Relaxed point defects in LiBC (P63/mmc)

Each is one defect in a periodic cell, named by the atoms that it adds and removes. Nearby atoms may have rearranged, and its site needn't be the most stable one. Unless it was free, the lattice is the bulk crystal's, which may come from another functional.

One interstitial H atom (B64C64HLi64, charge +1), relaxed in r2SCAN+rVV10:
193
Lattice="-9.5859 2.3719 -6.9716 9.5859 -2.3719 -6.9716 4.1082 -11.8595 0" pbc="T T T"
Li 0 0 -13.94
C 2.738 -11.075 -12.178
C 5.482 -11.074 -12.179
B 1.366 -10.281 -12.194
B 4.109 -10.279 -12.173
C 1.369 -8.7 -12.194
C 4.111 -8.698 -12.179
B 2.739 -7.901 -12.196
C 0.001 -6.328 -12.194
C 2.74 -6.327 -12.197
B 1.369 -5.534 -12.196
B 4.109 -5.534 -12.197
C 1.37 -3.958 -12.195
B 0.001 -3.166 -12.194
B 2.74 -3.164 -12.196
C 0.002 -1.587 -12.193
C 2.742 -1.587 -12.196
B -1.372 -0.795 -12.195
B 1.375 -0.795 -12.195
Li 6.862 -11.867 -10.461
Li -0.023 -9.49 -10.452
Li 2.631 -9.425 -10.524
Li 5.588 -9.423 -10.529
Li -1.374 -7.116 -10.45
Li 1.361 -7.094 -10.454
Li 4.109 -7.093 -10.462
Li -0.003 -4.743 -10.452
Li 2.74 -4.738 -10.453
Li 5.48 -4.737 -10.451
Li -1.383 -2.39 -10.453
Li 1.381 -2.388 -10.453
Li 4.112 -2.372 -10.45
Li -0.002 -0.125 -10.52
Li -2.756 -0.009 -10.461
Li -2.743 -4.744 -10.449
H 4.112 -10.272 -9.884
C 4.106 -10.271 -8.759
C 8.218 -12.645 -8.705
C 10.954 -12.645 -8.708
B 2.692 -11.093 -8.682
B 5.52 -11.093 -8.68
B 8.222 -11.07 -8.702
C -1.374 -10.275 -8.706
C 1.363 -10.278 -8.69
C 6.848 -10.278 -8.691
C 9.586 -10.276 -8.707
B -1.371 -8.697 -8.707
B 1.365 -8.694 -8.698
B 6.847 -8.694 -8.699
B 9.583 -8.698 -8.707
B 4.106 -8.639 -8.683
C -2.739 -7.903 -8.708
C 0.002 -7.902 -8.709
C 2.738 -7.893 -8.693
C 5.473 -7.894 -8.693
C 8.21 -7.903 -8.708
B -2.741 -6.324 -8.708
B -0.001 -6.32 -8.707
B 2.739 -6.312 -8.701
B 5.476 -6.314 -8.703
B 8.213 -6.322 -8.707
C -4.11 -5.53 -8.709
C -1.37 -5.528 -8.707
C 1.368 -5.525 -8.705
C 4.107 -5.524 -8.706
C 6.844 -5.527 -8.706
B -4.112 -3.953 -8.707
B -1.371 -3.951 -8.707
B 1.368 -3.948 -8.706
B 4.108 -3.947 -8.707
B 6.847 -3.95 -8.707
C -5.483 -3.16 -8.707
C -2.743 -3.16 -8.706
C -0.002 -3.151 -8.709
C 2.738 -3.156 -8.705
C 5.477 -3.157 -8.707
B -5.484 -1.583 -8.706
B -2.75 -1.585 -8.702
B -0.002 -1.58 -8.699
B 2.747 -1.582 -8.7
B 5.479 -1.581 -8.707
C -4.115 -0.787 -8.704
C -1.38 -0.787 -8.693
C 1.374 -0.787 -8.693
B -6.852 0.79 -8.707
B -4.118 0.788 -8.701
Li 9.592 -11.862 -6.964
Li 12.326 -11.86 -6.969
Li -2.74 -9.491 -6.97
Li -0.014 -9.489 -6.957
Li 8.231 -9.488 -6.958
Li 10.957 -9.487 -6.969
Li -4.11 -7.116 -6.969
Li -1.372 -7.113 -6.966
Li 1.364 -7.1 -6.955
Li 6.852 -7.1 -6.956
Li 9.588 -7.114 -6.965
Li -5.479 -4.741 -6.971
Li -2.74 -4.743 -6.967
Li 0 -4.744 -6.962
Li 2.738 -4.736 -6.958
Li 5.479 -4.736 -6.96
Li 8.216 -4.742 -6.967
Li -6.85 -2.372 -6.969
Li -4.114 -2.375 -6.963
Li -1.378 -2.383 -6.957
Li 1.378 -2.381 -6.955
Li 4.113 -2.375 -6.96
Li 6.846 -2.372 -6.97
Li -8.218 -0.001 -6.969
Li -5.485 -0.005 -6.963
Li 6.866 -11.869 -6.943
Li 2.698 -9.464 -6.92
Li 5.517 -9.465 -6.919
Li 4.107 -7.089 -6.941
Li -2.759 -0.01 -6.942
Li 0 -0.046 -6.923
B 8.218 -12.652 -5.218
C 2.739 -11.073 -5.239
C 5.481 -11.073 -5.239
C 8.219 -11.073 -5.217
B -1.367 -10.28 -5.224
B 1.368 -10.279 -5.225
B 4.11 -10.279 -5.243
B 6.851 -10.279 -5.224
B 9.586 -10.278 -5.22
C -1.365 -8.701 -5.227
C 1.373 -8.701 -5.227
C 4.11 -8.699 -5.239
C 6.847 -8.701 -5.227
B -2.732 -7.909 -5.226
B 0.003 -7.907 -5.225
B 2.74 -7.903 -5.224
B 5.479 -7.903 -5.224
B 8.218 -7.907 -5.223
C -2.734 -6.328 -5.223
C 0.002 -6.329 -5.222
C 2.739 -6.327 -5.218
C 5.479 -6.327 -5.218
C 8.218 -6.33 -5.222
B -4.106 -5.529 -5.226
B -1.366 -5.533 -5.222
B 1.37 -5.534 -5.218
B 4.109 -5.533 -5.216
B 6.848 -5.535 -5.221
C -4.106 -3.955 -5.225
C -1.367 -3.956 -5.221
C 1.37 -3.956 -5.219
C 4.108 -3.957 -5.218
C 6.847 -3.958 -5.224
B -2.737 -3.161 -5.222
B 0.001 -3.163 -5.221
B 2.739 -3.163 -5.217
B 5.477 -3.165 -5.222
C -5.477 -1.585 -5.222
C -2.738 -1.585 -5.219
C 0.001 -1.584 -5.227
C 2.741 -1.586 -5.218
C 5.478 -1.586 -5.222
B -4.109 -0.792 -5.219
B -1.37 -0.792 -5.224
B 1.372 -0.793 -5.224
C -4.107 0.786 -5.219
Li 4.107 -11.858 -3.479
Li 6.844 -11.862 -3.475
Li 0.007 -9.49 -3.478
Li 2.741 -9.488 -3.48
Li 5.474 -9.488 -3.479
Li -1.345 -7.117 -3.481
Li 1.374 -7.115 -3.477
Li 4.107 -7.114 -3.475
Li -2.728 -4.721 -3.483
Li 0.003 -4.742 -3.478
Li 2.736 -4.744 -3.475
Li 5.472 -4.746 -3.477
Li -1.369 -2.367 -3.477
Li 1.368 -2.371 -3.476
Li 4.102 -2.376 -3.476
Li -2.739 0 -3.476
B 2.738 -11.068 -1.737
B 5.477 -11.069 -1.737
C 4.107 -10.274 -1.737
B 1.371 -8.696 -1.737
B 4.108 -8.696 -1.737
C 2.738 -7.902 -1.737
B 2.734 -6.325 -1.736
C 1.363 -5.531 -1.735
B 1.365 -3.953 -1.736
C -0.004 -3.159 -1.736
C 2.734 -3.159 -1.735
B -0.003 -1.581 -1.736
C -1.372 -0.785 -1.736
C 1.366 -0.787 -1.736

One interstitial H atom (B64C64HLi64, charge -1), relaxed in r2SCAN+rVV10:
193
Lattice="-9.5859 2.3719 -6.9716 9.5859 -2.3719 -6.9716 4.1082 -11.8595 0" pbc="T T T"
C 2.743 -11.073 -12.192
B 1.374 -10.278 -12.201
B 4.114 -10.28 -12.157
C 1.372 -8.699 -12.198
C 4.113 -8.699 -12.19
B 2.742 -7.907 -12.203
C 2.743 -6.328 -12.205
B 1.373 -5.534 -12.205
C 1.374 -3.955 -12.199
B 0.004 -3.162 -12.204
B 2.742 -3.161 -12.204
C 0.003 -1.584 -12.193
C 2.741 -1.583 -12.192
B -1.367 -0.791 -12.191
B 1.371 -0.788 -12.157
C 5.48 -11.072 -12.079
Li -0.003 -9.491 -10.458
Li 2.734 -9.485 -10.452
Li -1.365 -7.113 -10.463
Li 1.371 -7.114 -10.463
Li 4.113 -7.114 -10.46
Li 0.004 -4.742 -10.463
Li 2.74 -4.742 -10.463
Li 5.481 -4.742 -10.46
Li -1.369 -2.367 -10.457
Li 1.372 -2.374 -10.454
Li 4.113 -2.369 -10.46
Li -2.738 0.002 -10.454
Li 6.846 -11.859 -10.44
Li 5.478 -9.487 -10.44
Li 0 0.001 -10.44
C -2.693 -7.874 -8.796
C 8.212 -12.644 -8.708
B 2.737 -11.064 -8.706
B 5.476 -11.066 -8.697
B 8.212 -11.067 -8.707
C -1.364 -10.276 -8.717
C 1.371 -10.271 -8.714
C 4.107 -10.271 -8.7
C 6.844 -10.273 -8.699
C 9.579 -10.273 -8.716
B -1.362 -8.678 -8.745
B 1.377 -8.691 -8.717
B 4.111 -8.694 -8.707
B 6.846 -8.697 -8.707
B 9.583 -8.698 -8.714
C 0.015 -7.895 -8.729
C 2.745 -7.898 -8.714
C 5.479 -7.9 -8.707
C 8.213 -7.905 -8.713
B -2.719 -6.323 -8.746
B 0.01 -6.318 -8.727
B 2.744 -6.32 -8.717
B 5.482 -6.322 -8.714
B 8.215 -6.33 -8.717
C -4.107 -5.529 -8.72
C -1.354 -5.517 -8.731
C 1.377 -5.523 -8.718
C 4.112 -5.528 -8.716
C 6.848 -5.531 -8.714
B -4.106 -3.962 -8.715
B -1.364 -3.944 -8.719
B 1.375 -3.947 -8.715
B 4.112 -3.95 -8.716
B 6.855 -3.947 -8.715
C -2.738 -3.157 -8.716
C 0.005 -3.153 -8.713
C 2.742 -3.154 -8.715
C 5.477 -3.156 -8.716
B -5.477 -1.589 -8.716
B -2.74 -1.58 -8.712
B 0 -1.577 -8.706
B 2.737 -1.577 -8.707
B 5.473 -1.577 -8.716
C -4.11 -0.791 -8.712
C -1.369 -0.784 -8.706
C 1.368 -0.784 -8.699
B -4.115 0.794 -8.714
H -4.101 -8.686 -7.326
Li 6.849 -11.858 -6.96
Li 9.591 -11.859 -6.972
Li 12.329 -11.858 -7
Li -2.697 -9.511 -6.974
Li -0.002 -9.488 -6.982
Li 2.74 -9.486 -6.968
Li 5.48 -9.485 -6.959
Li 8.217 -9.487 -6.968
Li 10.957 -9.488 -6.977
Li -4.11 -7.066 -6.97
Li -1.372 -7.116 -7.001
Li 1.369 -7.113 -6.977
Li 4.112 -7.113 -6.969
Li 6.848 -7.111 -6.97
Li 9.593 -7.114 -6.978
Li -5.474 -4.744 -6.982
Li -2.737 -4.746 -6.981
Li 0.001 -4.744 -6.977
Li 2.741 -4.741 -6.973
Li 5.482 -4.742 -6.973
Li 8.218 -4.738 -6.983
Li -6.849 -2.37 -6.979
Li -4.109 -2.372 -6.972
Li -1.37 -2.367 -6.97
Li 1.371 -2.368 -6.968
Li 4.114 -2.368 -6.97
Li 6.857 -2.369 -6.981
Li 9.552 -2.392 -6.971
Li -8.214 0.008 -7
Li -5.475 0.002 -6.983
Li -2.737 -0.001 -6.969
Li -0.002 0.001 -6.96
B 8.218 -12.648 -5.228
C 2.743 -11.07 -5.233
C 5.481 -11.071 -5.216
C 8.22 -11.071 -5.233
B -1.365 -10.279 -5.221
B 1.372 -10.278 -5.233
B 4.111 -10.277 -5.223
B 6.85 -10.276 -5.223
B 9.589 -10.278 -5.232
C -1.368 -8.7 -5.223
C 1.371 -8.698 -5.239
C 4.111 -8.699 -5.233
C 6.851 -8.698 -5.234
C 9.591 -8.698 -5.236
B -2.74 -7.908 -5.187
B 0.002 -7.906 -5.235
B 2.742 -7.905 -5.236
B 5.481 -7.909 -5.226
B 8.22 -7.905 -5.236
C -2.737 -6.328 -5.221
C 0.003 -6.327 -5.232
C 2.742 -6.327 -5.234
C 5.48 -6.327 -5.23
C 8.22 -6.326 -5.235
B -4.105 -5.533 -5.219
B -1.367 -5.534 -5.233
B 1.372 -5.533 -5.233
B 4.112 -5.533 -5.23
B 6.849 -5.533 -5.231
C -4.105 -3.954 -5.223
C -1.367 -3.956 -5.235
C 1.372 -3.954 -5.236
C 4.112 -3.954 -5.232
C 6.85 -3.957 -5.225
B -5.474 -3.162 -5.231
B -2.737 -3.161 -5.229
B 0.003 -3.16 -5.235
B 2.742 -3.16 -5.234
B 5.482 -3.162 -5.23
C -5.473 -1.583 -5.233
C -2.736 -1.583 -5.228
C 0.003 -1.583 -5.234
C 2.743 -1.583 -5.235
C 5.483 -1.583 -5.232
B -4.105 -0.79 -5.229
B -1.365 -0.787 -5.227
B 1.372 -0.79 -5.224
C -4.104 0.789 -5.224
Li 0.001 -9.485 -3.489
Li 2.735 -9.481 -3.488
Li -1.364 -7.111 -3.481
Li 1.37 -7.115 -3.488
Li 4.114 -7.118 -3.486
Li 6.846 -7.115 -3.488
Li -2.736 -4.742 -3.486
Li 0.002 -4.742 -3.489
Li 2.741 -4.741 -3.485
Li 5.481 -4.746 -3.485
Li -1.367 -2.363 -3.486
Li 1.374 -2.373 -3.485
Li 4.111 -2.367 -3.483
Li -2.731 -0.002 -3.487
Li 4.139 -11.846 -3.437
Li 6.815 -11.842 -3.435
Li 5.48 -9.523 -3.436
B 2.733 -11.051 -1.77
C 1.357 -10.268 -1.755
C 4.066 -10.248 -1.818
B 1.361 -8.692 -1.753
B 4.092 -8.697 -1.772
C 2.726 -7.895 -1.759
B 1.368 -3.961 -1.753
C -0.002 -3.174 -1.758
C 2.739 -3.174 -1.757
B 0.012 -1.595 -1.771
B 2.729 -1.593 -1.771
C 1.369 -0.84 -1.82
B 2.734 -6.323 -1.746
C 1.365 -5.537 -1.742
C 4.108 -5.536 -1.742
C -1.372 -0.787 -1.746
B 5.48 -11.064 -1.584

One interstitial H atom (B64C64HLi64, atomic moments summing to 0.5 μB), relaxed in r2SCAN+rVV10:
193
Lattice="-9.5859 2.3719 -6.9716 9.5859 -2.3719 -6.9716 4.1082 -11.8595 0" pbc="T T T"
C 2.74 -11.073 -12.196
B 4.108 -10.278 -12.179
C 1.372 -8.701 -12.202
C 4.11 -8.701 -12.196
B 2.74 -7.906 -12.202
C 2.741 -6.329 -12.204
B 1.371 -5.536 -12.204
C 1.372 -3.958 -12.202
B 0.002 -3.164 -12.202
B 2.74 -3.164 -12.202
C 0.001 -1.586 -12.196
C 2.741 -1.585 -12.196
B -1.371 -0.793 -12.19
B 1.371 -0.794 -12.179
C 5.48 -11.073 -12.149
Li 0.002 -9.487 -10.462
Li 2.738 -9.486 -10.453
Li -1.36 -7.111 -10.469
Li 1.372 -7.113 -10.46
Li 4.109 -7.113 -10.455
Li 0.001 -4.742 -10.46
Li 2.74 -4.744 -10.458
Li 5.478 -4.741 -10.457
Li -1.371 -2.372 -10.455
Li 1.37 -2.373 -10.452
Li 4.109 -2.373 -10.455
Li -2.741 0.003 -10.454
Li 6.85 -11.861 -10.443
Li 5.477 -9.483 -10.443
Li -0.004 -0.001 -10.443
C -2.705 -7.88 -8.773
C 8.211 -12.644 -8.711
B 2.736 -11.066 -8.71
B 5.474 -11.066 -8.706
B 8.212 -11.066 -8.711
C -1.37 -10.273 -8.717
C 1.368 -10.271 -8.714
C 4.105 -10.272 -8.708
C 6.843 -10.274 -8.708
C 9.58 -10.273 -8.716
B -1.362 -8.685 -8.734
B 1.373 -8.692 -8.716
B 4.109 -8.694 -8.711
B 6.844 -8.697 -8.711
B 9.582 -8.697 -8.716
C 0.008 -7.896 -8.724
C 2.741 -7.9 -8.715
C 5.477 -7.9 -8.712
C 8.212 -7.904 -8.715
B -2.728 -6.318 -8.733
B 0.005 -6.318 -8.723
B 2.74 -6.322 -8.715
B 5.479 -6.322 -8.714
B 8.214 -6.328 -8.717
C -4.109 -5.527 -8.714
C -1.362 -5.521 -8.725
C 1.373 -5.526 -8.717
C 4.109 -5.529 -8.715
C 6.847 -5.53 -8.714
B -4.108 -3.953 -8.713
B 4.109 -3.951 -8.715
B -1.366 -3.946 -8.717
B 1.371 -3.949 -8.715
B 6.847 -3.95 -8.713
C -2.738 -3.156 -8.714
C 0.002 -3.154 -8.714
C 2.74 -3.156 -8.714
C 5.475 -3.156 -8.714
B -5.478 -1.585 -8.716
B -2.741 -1.579 -8.713
B 0 -1.578 -8.71
B 2.736 -1.579 -8.71
B 5.472 -1.577 -8.716
C -4.111 -0.787 -8.713
C -1.371 -0.785 -8.711
C 1.367 -0.784 -8.707
B -4.111 0.793 -8.713
H -4.107 -8.703 -7.348
Li 6.848 -11.859 -6.965
Li 9.583 -11.858 -6.973
Li 12.318 -11.855 -6.985
Li -2.674 -9.521 -6.951
Li 0.009 -9.484 -6.975
Li 2.742 -9.487 -6.97
Li 5.478 -9.484 -6.964
Li 8.214 -9.488 -6.971
Li 10.953 -9.487 -6.976
Li -1.361 -7.111 -6.986
Li 1.372 -7.112 -6.976
Li 4.111 -7.114 -6.97
Li 6.846 -7.116 -6.97
Li 9.586 -7.119 -6.975
Li -5.482 -4.738 -6.976
Li -2.732 -4.738 -6.975
Li 0.003 -4.742 -6.976
Li 2.74 -4.742 -6.973
Li 5.477 -4.742 -6.971
Li 8.214 -4.75 -6.973
Li -6.848 -2.374 -6.975
Li -4.108 -2.372 -6.971
Li -1.369 -2.368 -6.97
Li 1.37 -2.369 -6.97
Li 4.108 -2.37 -6.971
Li 6.841 -2.368 -6.974
Li -8.215 -0.008 -6.982
Li -5.475 -0.008 -6.974
Li -2.736 0 -6.968
Li -0.002 0.001 -6.964
Li -4.108 -7.043 -6.947
Li 9.522 -2.405 -6.947
B 10.956 -12.651 -5.23
B 8.217 -12.649 -5.227
C 2.742 -11.072 -5.23
C 5.481 -11.072 -5.211
C 8.219 -11.072 -5.231
B -1.364 -10.281 -5.219
B 1.372 -10.279 -5.231
B 4.11 -10.277 -5.222
B 6.85 -10.277 -5.222
B 9.588 -10.279 -5.233
C -1.366 -8.701 -5.226
C 1.372 -8.7 -5.234
C 4.111 -8.7 -5.23
C 6.85 -8.7 -5.231
C 9.589 -8.7 -5.234
B -2.735 -7.906 -5.208
B 0.003 -7.906 -5.231
B 2.742 -7.905 -5.234
B 5.48 -7.908 -5.226
B 8.218 -7.906 -5.234
C -2.736 -6.328 -5.225
C 0.003 -6.328 -5.232
C 2.742 -6.328 -5.232
C 5.48 -6.328 -5.228
C 8.219 -6.328 -5.232
B -4.107 -5.532 -5.218
B -1.367 -5.534 -5.231
B 1.372 -5.534 -5.232
B 4.111 -5.534 -5.23
B 6.848 -5.535 -5.228
C -4.106 -3.956 -5.223
C -1.367 -3.957 -5.232
C 1.372 -3.956 -5.234
C 4.111 -3.956 -5.231
C 6.849 -3.957 -5.224
B -5.476 -3.163 -5.229
B -2.737 -3.162 -5.228
B 0.002 -3.162 -5.233
B 2.741 -3.162 -5.233
B 5.479 -3.162 -5.228
C -5.476 -1.585 -5.23
C -2.736 -1.584 -5.227
C 0.003 -1.584 -5.23
C 2.742 -1.584 -5.23
C 5.48 -1.584 -5.229
B -4.106 -0.793 -5.227
B -1.366 -0.789 -5.226
B 1.372 -0.791 -5.221
C -4.105 0.786 -5.225
Li 4.12 -11.847 -3.463
Li 6.834 -11.846 -3.463
Li 0 -9.485 -3.485
Li 2.731 -9.48 -3.496
Li 5.477 -9.503 -3.461
Li -1.367 -7.114 -3.481
Li 1.369 -7.114 -3.489
Li 4.109 -7.114 -3.49
Li 6.848 -7.113 -3.489
Li -2.737 -4.743 -3.484
Li -0.001 -4.744 -3.489
Li 2.74 -4.744 -3.489
Li 5.479 -4.746 -3.485
Li -1.369 -2.37 -3.491
Li 1.371 -2.383 -3.499
Li 4.109 -2.372 -3.49
Li -2.739 0 -3.489
B 2.729 -11.058 -1.762
C 1.358 -10.269 -1.752
C 4.072 -10.253 -1.8
B 1.362 -8.692 -1.75
B 4.097 -8.691 -1.76
C 2.73 -7.896 -1.753
B 1.367 -3.957 -1.75
C -0.004 -3.166 -1.752
C 2.738 -3.168 -1.752
B 0.001 -1.592 -1.761
B 2.736 -1.592 -1.761
C 1.368 -0.826 -1.802
B 2.734 -6.322 -1.747
C 1.364 -5.532 -1.745
C 4.106 -5.533 -1.743
C -1.372 -0.786 -1.744
B 5.477 -11.066 -1.648
